Relaxed structures: Fm-3m NaI(100) on Pnma Rb2ZnCl4(001)

6 cells of NaI(100) on 2 of Rb2ZnCl4(001), with [011] along [100]; the film is strained by +4.9% and +2.1% in the plane and −1.3% along its normal. The learned potential PET-MAD placed the film on the substrate, for up to three pairs of terminations. DFT then relaxed up to 6 Å on each side of the interface, with the rest of the substrate held and the rest of the film rigid, and the same atoms of each slab alone.

The interface (48 Cl, 36 I, 36 Na, 24 Rb and 12 Zn atoms), relaxed in r2SCAN+rVV10:
156
Lattice="0 9.216 0 -14.2037 0 0 0 0 50.4" pbc="T T F"
Rb -8.856 4.99 7.494
Rb -1.754 4.99 7.494
Cl -10.598 7.662 7.683
Cl -7.145 7.68 7.661
Cl -3.496 7.662 7.683
Cl -0.044 7.68 7.661
Cl -8.887 1.891 8.313
Cl -1.785 1.891 8.313
Cl -12.449 4.457 8.395
Cl -5.347 4.457 8.395
Zn -12.431 6.722 8.561
Zn -5.33 6.722 8.561
Rb -12.424 1.099 8.675
Rb -5.323 1.099 8.675
Zn -8.881 2.568 10.469
Zn -1.779 2.568 10.469
Cl -8.89 4.805 10.747
Cl -1.788 4.805 10.747
Cl -12.442 7.486 10.725
Cl -5.34 7.486 10.725
Rb -8.871 8.078 10.651
Rb -1.769 8.078 10.651
Cl -14.188 1.645 11.483
Cl -10.672 1.634 11.482
Cl -7.086 1.645 11.483
Cl -3.571 1.634 11.482
Rb -12.426 4.444 11.78
Rb -5.324 4.444 11.78
Rb -12.428 9.06 13.647
Rb -5.326 9.06 13.647
Cl -14.166 6.257 13.909
Cl -10.691 6.257 13.909
Cl -7.064 6.257 13.909
Cl -3.589 6.257 13.909
Cl -12.428 2.929 14.731
Cl -5.326 2.929 14.731
Cl -8.877 0.176 14.771
Cl -1.776 0.176 14.771
Rb -8.877 3.449 14.834
Rb -1.776 3.449 14.834
Zn -8.877 7.151 14.899
Zn -1.776 7.151 14.899
Zn -12.428 2.065 16.833
Zn -5.326 2.065 16.833
Rb -12.428 5.767 16.898
Rb -5.326 5.767 16.898
Cl -8.877 6.287 17.001
Cl -1.776 6.287 17.001
Cl -12.428 9.04 16.962
Cl -5.326 9.04 16.962
Cl -10.615 2.959 17.823
Cl -7.14 2.959 17.823
Cl -3.513 2.959 17.823
Cl -0.038 2.959 17.823
Rb -8.877 0.156 18.085
Rb -1.776 0.156 18.085
Rb -1.784 4.816 19.959
Rb -8.884 4.85 19.958
Cl -7.148 7.647 20.216
Cl -3.511 7.639 20.165
Cl -10.637 7.716 20.306
Cl -0.045 7.66 20.254
Cl -5.314 4.507 20.711
Rb -12.515 1.28 20.826
Rb -5.285 1.185 20.93
Cl -12.418 4.545 20.875
Cl -8.584 1.82 21.023
Cl -1.897 1.762 21.086
Zn -5.319 6.721 21.158
Zn -12.443 6.77 21.282
Zn -8.926 2.571 23.165
Rb -8.955 8.144 23.189
Rb -1.794 8.091 23.158
Zn -1.825 2.521 23.268
Cl -8.792 4.826 23.289
Cl -1.897 4.774 23.265
Cl -5.286 7.386 23.298
Cl -12.503 7.374 23.444
Cl -10.871 1.617 23.695
Rb -5.443 4.25 23.899
Cl -14.16 1.518 24.007
Rb -12.583 4.29 24.129
Cl -3.634 1.563 24.228
Cl -7.283 1.569 24.354
Na -12.904 1.329 26.805
Na -8.018 1.442 27.041
Na -3.413 1.399 27.023
I -10.388 8.326 26.96
I -1.046 8.282 26.987
I -10.481 3.821 27.085
I -0.893 3.86 27.076
I -5.721 8.253 27.117
I -5.679 3.83 27.314
Na -8.109 6.038 27.295
Na -3.32 6.06 27.326
Na -12.797 6.232 27.359
I -12.813 1.413 30.165
I -3.322 1.448 30.235
I -8.085 1.455 30.245
Na -0.942 3.723 30.247
Na -10.423 8.396 30.227
Na -0.987 8.388 30.25
Na -10.472 3.719 30.256
I -8.11 6.059 30.349
Na -5.711 8.362 30.256
Na -5.702 3.747 30.372
I -12.803 6.084 30.357
I -3.304 6.062 30.365
Na -12.809 1.452 33.448
Na -8.074 1.452 33.448
Na -3.339 1.452 33.448
I -10.441 3.756 33.448
I -5.707 3.756 33.448
I -0.972 3.756 33.448
Na -12.809 6.06 33.448
Na -8.074 6.06 33.448
Na -3.339 6.06 33.448
I -10.441 8.364 33.448
I -5.707 8.364 33.448
I -0.972 8.364 33.448
I -12.809 1.452 36.596
I -8.074 1.452 36.596
I -3.339 1.452 36.596
Na -10.441 3.756 36.596
Na -5.707 3.756 36.596
Na -0.972 3.756 36.596
I -12.809 6.06 36.596
I -8.074 6.06 36.596
I -3.339 6.06 36.596
Na -10.441 8.364 36.596
Na -5.707 8.364 36.596
Na -0.972 8.364 36.596
I -10.441 3.757 39.715
I -5.706 3.757 39.715
I -0.972 3.757 39.715
I -10.441 8.365 39.715
I -5.706 8.365 39.715
I -0.972 8.365 39.715
Na -12.793 1.459 39.774
Na -8.058 1.459 39.774
Na -3.324 1.459 39.774
Na -12.793 6.067 39.774
Na -8.058 6.067 39.774
Na -3.324 6.067 39.774
Na -10.435 3.756 42.784
Na -5.7 3.756 42.784
Na -0.966 3.756 42.784
Na -10.435 8.364 42.784
Na -5.7 8.364 42.784
Na -0.966 8.364 42.784
I -12.804 1.45 42.938
I -8.069 1.45 42.938
I -3.335 1.45 42.938
I -12.804 6.058 42.938
I -8.069 6.058 42.938
I -3.335 6.058 42.938

The strained slab of Fm-3m NaI(100) alone (36 I and 36 Na atoms), relaxed in r2SCAN+rVV10:
72
Lattice="0 9.216 0 -14.2037 0 0 0 0 30.24" pbc="T T F"
I -10.44 3.759 7.204
I -5.705 3.759 7.204
I -0.971 3.759 7.204
I -10.44 8.367 7.204
I -5.705 8.367 7.204
I -0.971 8.367 7.204
Na -12.806 1.454 7.358
Na -8.072 1.454 7.358
Na -3.337 1.454 7.358
Na -12.806 6.062 7.358
Na -8.072 6.062 7.358
Na -3.337 6.062 7.358
I -12.81 1.458 10.428
I -8.075 1.458 10.428
I -3.341 1.458 10.428
Na -10.441 3.759 10.37
Na -5.707 3.759 10.37
Na -0.972 3.759 10.37
I -12.81 6.066 10.428
I -8.075 6.066 10.428
I -3.341 6.066 10.428
Na -10.441 8.367 10.37
Na -5.707 8.367 10.37
Na -0.972 8.367 10.37
Na -12.811 1.457 13.546
Na -8.076 1.457 13.546
Na -3.342 1.457 13.546
I -10.444 3.761 13.546
I -5.709 3.761 13.546
I -0.974 3.761 13.546
Na -12.811 6.065 13.546
Na -8.076 6.065 13.546
Na -3.342 6.065 13.546
I -10.444 8.369 13.546
I -5.709 8.369 13.546
I -0.974 8.369 13.546
I -12.811 1.457 16.694
I -8.076 1.457 16.694
I -3.342 1.457 16.694
Na -10.444 3.761 16.694
Na -5.709 3.761 16.694
Na -0.974 3.761 16.694
I -12.811 6.065 16.694
I -8.076 6.065 16.694
I -3.342 6.065 16.694
Na -10.444 8.369 16.694
Na -5.709 8.369 16.694
Na -0.974 8.369 16.694
I -10.443 3.761 19.813
I -5.708 3.761 19.813
I -0.974 3.761 19.813
I -10.443 8.369 19.813
I -5.708 8.369 19.813
I -0.974 8.369 19.813
Na -12.795 1.463 19.872
Na -8.06 1.463 19.872
Na -3.326 1.463 19.872
Na -12.795 6.071 19.872
Na -8.06 6.071 19.872
Na -3.326 6.071 19.872
Na -10.437 3.761 22.882
Na -5.702 3.761 22.882
Na -0.968 3.761 22.882
Na -10.437 8.369 22.882
Na -5.702 8.369 22.882
Na -0.968 8.369 22.882
I -12.806 1.455 23.036
I -8.072 1.455 23.036
I -3.337 1.455 23.036
I -12.806 6.063 23.036
I -8.072 6.063 23.036
I -3.337 6.063 23.036
